Relaxed structures: F-43m CdSe(111)A on P63/mmc WS2(0001)

4 cells of CdSe(111)A on 7 of WS2(0001), with [1-10] along [5-4-10]; the film is strained by −3.0% and −3.0% in the plane and +2.7% along its normal. The learned potential PET-MAD placed the film on the substrate, for up to three pairs of terminations. DFT then relaxed up to 6 Å on each side of the interface, with the rest of the substrate held and the rest of the film rigid, and the same atoms of each slab alone.

The interface (28 Cd, 56 S, 28 Se and 28 W atoms), relaxed in r2SCAN+rVV10:
140
Lattice="-1.5837 8.2292 0 -6.3348 -5.4861 0 0 0 61.44" pbc="T T F"
S -6.334 -1.83 6.696
S -3.166 -1.83 6.696
S -4.75 0.913 6.696
S -1.583 0.913 6.696
S -6.334 3.656 6.696
S -3.166 3.656 6.696
S -1.583 6.4 6.696
W -6.335 -3.659 8.257
W -4.752 -0.916 8.257
W -1.584 -0.916 8.257
W -6.335 1.827 8.257
W -3.168 1.827 8.257
W -4.752 4.57 8.257
W -1.584 4.57 8.257
S -6.335 -1.829 9.82
S -3.167 -1.829 9.82
S -4.751 0.914 9.82
S -1.584 0.914 9.82
S -6.335 3.657 9.82
S -3.167 3.657 9.82
S -1.584 6.4 9.82
S -6.335 -3.657 12.872
S -4.751 -0.914 12.872
S -1.584 -0.914 12.872
S -6.335 1.829 12.872
S -3.167 1.829 12.872
S -4.751 4.572 12.872
S -1.584 4.572 12.872
W -6.335 -1.829 14.434
W -3.167 -1.829 14.434
W -4.751 0.914 14.434
W -1.584 0.914 14.434
W -6.335 3.657 14.434
W -3.167 3.657 14.434
W -1.584 6.401 14.434
S -6.335 -3.657 15.996
S -4.751 -0.914 15.996
S -1.584 -0.914 15.996
S -6.335 1.829 15.996
S -3.167 1.829 15.996
S -4.751 4.572 15.996
S -1.584 4.572 15.996
S -6.335 -1.829 19.082
S -3.167 -1.829 19.082
S -4.751 0.914 19.082
S -1.584 0.914 19.082
S -6.335 3.657 19.082
S -3.167 3.657 19.082
S -1.584 6.401 19.082
W -6.335 -3.657 20.644
W -4.751 -0.914 20.644
W -1.584 -0.914 20.644
W -6.335 1.829 20.644
W -3.167 1.829 20.644
W -4.751 4.572 20.644
W -1.584 4.572 20.644
S -6.335 -1.829 22.206
S -3.167 -1.829 22.206
S -4.751 0.914 22.206
S -1.584 0.914 22.206
S -6.335 3.657 22.206
S -3.167 3.657 22.206
S -1.584 6.401 22.206
S -6.334 -3.663 25.254
S -4.748 -0.917 25.265
S -1.58 -0.924 25.27
S -6.332 1.82 25.265
S -3.17 1.823 25.265
S -4.749 4.571 25.27
S -1.587 4.566 25.269
W -6.333 -1.836 26.821
W -3.169 -1.83 26.834
W -4.75 0.908 26.834
W -1.582 0.91 26.822
W -3.169 3.646 26.833
W -6.335 3.651 26.822
W -1.577 6.394 26.834
S -6.333 -3.662 28.372
S -4.76 -0.92 28.396
S -1.573 -0.916 28.393
S -6.33 1.831 28.396
S -3.161 1.815 28.395
S -4.758 4.572 28.393
S -1.584 4.555 28.392
Cd -3.752 -3.218 31.538
Cd -0.887 -0.653 31.534
Cd -1.731 3.797 31.543
Se -3.415 -0.707 31.725
Se -6.822 0.518 31.723
Se -4.072 2.812 31.724
Se -6.342 -3.675 31.805
Cd -3.207 -0.941 34.354
Cd -7.124 0.446 34.353
Cd -3.971 3.13 34.353
Cd -6.347 -3.684 34.455
Se -3.185 5.443 35.336
Se -5.567 -1.387 35.396
Se -2.394 1.319 35.396
Se -6.338 2.71 35.396
Cd -5.558 -1.403 38.013
Cd -2.39 1.34 38.013
Cd -6.349 2.711 38.013
Cd -3.182 5.454 38.013
Se -3.974 -3.231 39.001
Se -0.806 -0.488 39.001
Se -4.765 0.883 39.001
Se -1.598 3.626 39.001
Cd -3.974 -3.232 41.635
Cd -0.806 -0.489 41.635
Cd -4.766 0.883 41.635
Cd -1.598 3.626 41.635
Se -6.349 -3.688 42.624
Se -3.182 -0.945 42.624
Se -7.141 0.426 42.624
Se -3.974 3.169 42.624
Cd -6.349 -3.689 45.258
Cd -3.182 -0.946 45.258
Cd -7.141 0.425 45.258
Cd -3.974 3.168 45.258
Se -5.557 -1.403 46.246
Se -2.39 1.341 46.246
Se -6.349 2.712 46.246
Se -3.182 5.455 46.246
Cd -5.558 -1.403 48.88
Cd -2.39 1.34 48.88
Cd -6.349 2.711 48.88
Cd -3.182 5.454 48.88
Se -0.808 -0.489 49.566
Se -3.971 -3.233 49.946
Se -4.764 0.885 49.948
Se -1.603 3.625 49.95
Cd -0.822 -0.517 52.047
Cd -4.715 1.03 52.65
Cd -5.45 4.86 52.646
Cd -1.77 3.578 52.654
Se -6.385 -3.797 53.487
Se -3.093 -0.94 53.504
Se -7.208 0.484 53.498
Se -3.984 3.156 53.903
Cd -0.804 -0.496 54.814

The strained slab of F-43m CdSe(111)A alone (28 Cd and 28 Se atoms), relaxed in r2SCAN+rVV10:
56
Lattice="-1.5837 8.2292 0 -6.3348 -5.4861 0 0 0 38.4" pbc="T T F"
Cd -3.757 -3.2 7.618
Cd -0.874 -0.672 7.619
Cd -1.753 3.783 7.617
Se -6.348 -3.681 7.708
Se -3.399 -0.696 7.683
Se -6.824 0.489 7.681
Se -4.097 2.822 7.68
Cd -3.205 -0.93 10.322
Cd -7.115 0.424 10.32
Cd -3.991 3.12 10.318
Cd -6.351 -3.692 10.372
Se -3.189 5.437 11.299
Se -5.562 -1.411 11.358
Se -2.39 1.328 11.357
Se -6.358 2.702 11.357
Cd -5.559 -1.421 13.976
Cd -2.392 1.322 13.976
Cd -6.351 2.693 13.976
Cd -3.184 5.436 13.976
Se -3.975 -3.25 14.964
Se -0.808 -0.506 14.964
Se -4.767 0.865 14.964
Se -1.6 3.608 14.964
Cd -3.976 -3.25 17.598
Cd -0.808 -0.507 17.598
Cd -4.768 0.864 17.598
Cd -1.6 3.607 17.598
Se -6.351 -3.707 18.587
Se -3.184 -0.964 18.587
Se -7.143 0.408 18.587
Se -3.975 3.151 18.587
Cd -6.351 -3.707 21.22
Cd -3.184 -0.964 21.22
Cd -7.143 0.407 21.22
Cd -3.976 3.15 21.22
Se -5.559 -1.421 22.209
Se -2.392 1.322 22.209
Se -6.351 2.694 22.209
Se -3.184 5.437 22.209
Cd -5.559 -1.421 24.843
Cd -2.392 1.322 24.843
Cd -6.351 2.693 24.843
Cd -3.184 5.436 24.843
Se -0.81 -0.507 25.529
Se -3.973 -3.252 25.909
Se -4.766 0.867 25.911
Se -1.604 3.607 25.913
Cd -0.823 -0.536 28.01
Cd -4.717 1.011 28.613
Cd -1.772 3.56 28.617
Cd -5.452 4.842 28.608
Se -6.387 -3.815 29.45
Se -3.095 -0.959 29.467
Se -7.209 0.466 29.461
Se -3.986 3.138 29.866
Cd -0.806 -0.514 30.777

The interface (28 Cd, 56 S, 28 Se and 28 W atoms), relaxed in r2SCAN+rVV10:
140
Lattice="-1.5837 8.2292 0 -6.3348 -5.4861 0 0 0 64" pbc="T T F"
S -6.334 -1.83 7.511
S -3.166 -1.83 7.511
S -4.75 0.913 7.511
S -1.583 0.913 7.511
S -6.334 3.656 7.511
S -3.166 3.656 7.511
S -1.583 6.4 7.511
W -6.335 -3.659 9.073
W -4.752 -0.916 9.073
W -1.584 -0.916 9.073
W -6.335 1.827 9.073
W -3.168 1.827 9.073
W -4.752 4.57 9.073
W -1.584 4.57 9.073
S -6.335 -1.829 10.636
S -3.167 -1.829 10.636
S -4.751 0.914 10.636
S -1.584 0.914 10.636
S -6.335 3.657 10.636
S -3.167 3.657 10.636
S -1.584 6.4 10.636
S -6.335 -3.657 13.688
S -4.751 -0.914 13.688
S -1.584 -0.914 13.688
S -6.335 1.829 13.688
S -3.167 1.829 13.688
S -4.751 4.572 13.688
S -1.584 4.572 13.688
W -6.335 -1.829 15.25
W -3.167 -1.829 15.25
W -4.751 0.914 15.25
W -1.584 0.914 15.25
W -6.335 3.657 15.25
W -3.167 3.657 15.25
W -1.584 6.401 15.25
S -6.335 -3.657 16.812
S -4.751 -0.914 16.812
S -1.584 -0.914 16.812
S -6.335 1.829 16.812
S -3.167 1.829 16.812
S -4.751 4.572 16.812
S -1.584 4.572 16.812
S -6.335 -1.829 19.898
S -3.167 -1.829 19.898
S -4.751 0.914 19.898
S -1.584 0.914 19.898
S -6.335 3.657 19.898
S -3.167 3.657 19.898
S -1.584 6.401 19.898
W -6.335 -3.657 21.46
W -4.751 -0.914 21.46
W -1.584 -0.914 21.46
W -6.335 1.829 21.46
W -3.167 1.829 21.46
W -4.751 4.572 21.46
W -1.584 4.572 21.46
S -6.335 -1.829 23.021
S -3.167 -1.829 23.021
S -4.751 0.914 23.021
S -1.584 0.914 23.021
S -6.335 3.657 23.021
S -3.167 3.657 23.021
S -1.584 6.401 23.021
S -4.771 -2.763 26.08
S -6.356 -0.011 26.069
S -3.186 -0.012 26.075
S -0.021 -0.011 26.076
S -4.765 2.735 26.081
S -1.604 2.73 26.076
S -3.194 5.478 26.081
W -6.357 -3.672 27.643
W -4.776 -0.93 27.627
W -1.604 -0.924 27.642
W -6.351 1.815 27.63
W -3.185 1.814 27.642
W -4.771 4.559 27.647
W -1.604 4.564 27.629
S -4.775 -2.752 29.207
S -6.354 -0.012 29.198
S -3.203 -0.021 29.19
S -4.771 2.726 29.209
S -1.604 2.747 29.193
S -3.183 5.476 29.208
S -1.591 8.21 29.195
Se -1.664 0.892 31.88
Cd -3.864 0.489 33.382
Cd -0.92 2.985 33.394
Cd -1.803 7.421 33.384
Se -6.423 -0.03 34.09
Cd -4.828 4.565 34.483
Se -5.685 -4.175 34.754
Se -2.449 -1.305 34.765
Se -3.201 2.675 34.752
Cd -6.442 -0.027 37.041
Cd -5.657 -4.145 37.346
Cd -3.275 2.709 37.345
Cd -2.483 -1.398 37.355
Se -4.86 -1.86 38.262
Se -1.693 0.883 38.262
Se -5.652 2.254 38.262
Se -2.485 4.998 38.262
Cd -4.861 -1.861 40.896
Cd -1.693 0.882 40.896
Cd -5.653 2.254 40.896
Cd -2.485 4.997 40.896
Se -4.069 0.426 41.885
Se -0.901 3.169 41.885
Se -4.86 4.54 41.885
Se -1.693 7.283 41.885
Cd -4.069 0.425 44.519
Cd -0.901 3.168 44.519
Cd -4.861 4.54 44.519
Cd -1.693 7.283 44.519
Se -5.652 -4.146 45.507
Se -2.485 -1.403 45.507
Se -6.444 -0.031 45.507
Se -3.277 2.712 45.507
Cd -5.653 -4.147 48.141
Cd -2.485 -1.404 48.141
Cd -6.444 -0.032 48.141
Cd -3.277 2.711 48.141
Se -4.86 -1.86 49.129
Se -1.693 0.883 49.129
Se -5.652 2.254 49.129
Se -2.485 4.998 49.129
Cd -4.861 -1.864 51.763
Cd -1.683 0.869 51.759
Cd -5.664 2.249 51.76
Cd -2.481 5.002 51.759
Se -1.693 7.278 52.715
Se -4.063 0.438 52.764
Se -0.917 3.161 52.766
Se -4.85 4.524 52.764
Cd -6.802 -2.241 55.356
Cd -4.212 0.001 55.352
Cd -5.15 4.866 55.356
Cd -1.689 7.277 55.357
Se -5.674 -4.214 56.526
Se -2.419 -1.397 56.52
Se -6.484 0.01 56.523

The strained slab of F-43m CdSe(111)A alone (28 Cd and 28 Se atoms), relaxed in r2SCAN+rVV10:
56
Lattice="-1.5837 8.2292 0 -6.3348 -5.4861 0 0 0 38.4" pbc="T T F"
Se -1.7 0.889 6.826
Cd -3.856 0.481 8.429
Cd -0.977 2.958 8.435
Cd -1.847 7.463 8.431
Se -6.453 -0.025 9.133
Cd -4.857 4.555 9.576
Se -5.722 -4.154 9.815
Se -2.468 -1.315 9.821
Se -3.232 2.664 9.819
Cd -6.457 -0.035 12.046
Cd -5.669 -4.151 12.409
Cd -2.496 -1.403 12.414
Cd -3.288 2.704 12.411
Se -4.874 -1.863 13.31
Se -1.707 0.88 13.31
Se -5.666 2.252 13.31
Se -2.498 4.995 13.31
Cd -4.874 -1.864 15.944
Cd -1.707 0.879 15.944
Cd -5.666 2.251 15.944
Cd -2.499 4.994 15.944
Se -4.082 0.423 16.933
Se -0.915 3.166 16.933
Se -4.874 4.537 16.933
Se -1.707 7.28 16.933
Cd -4.082 0.422 19.567
Cd -0.915 3.165 19.567
Cd -4.874 4.537 19.567
Cd -1.707 7.28 19.567
Se -5.666 -4.149 20.555
Se -2.498 -1.406 20.555
Se -6.458 -0.034 20.555
Se -3.29 2.709 20.555
Cd -5.666 -4.15 23.189
Cd -2.499 -1.407 23.189
Cd -6.458 -0.035 23.189
Cd -3.291 2.708 23.189
Se -4.874 -1.863 24.177
Se -1.707 0.88 24.177
Se -5.666 2.252 24.177
Se -2.498 4.995 24.177
Cd -4.874 -1.867 26.811
Cd -1.697 0.867 26.808
Cd -5.678 2.247 26.808
Cd -2.495 5 26.807
Se -4.077 0.436 27.812
Se -0.931 3.158 27.814
Se -4.864 4.522 27.812
Se -1.707 7.275 27.764
Cd -6.816 -2.244 30.404
Cd -4.226 -0.001 30.4
Cd -5.164 4.863 30.404
Cd -1.703 7.274 30.405
Se -5.688 -4.217 31.574
Se -2.433 -1.4 31.568
Se -6.498 0.007 31.571
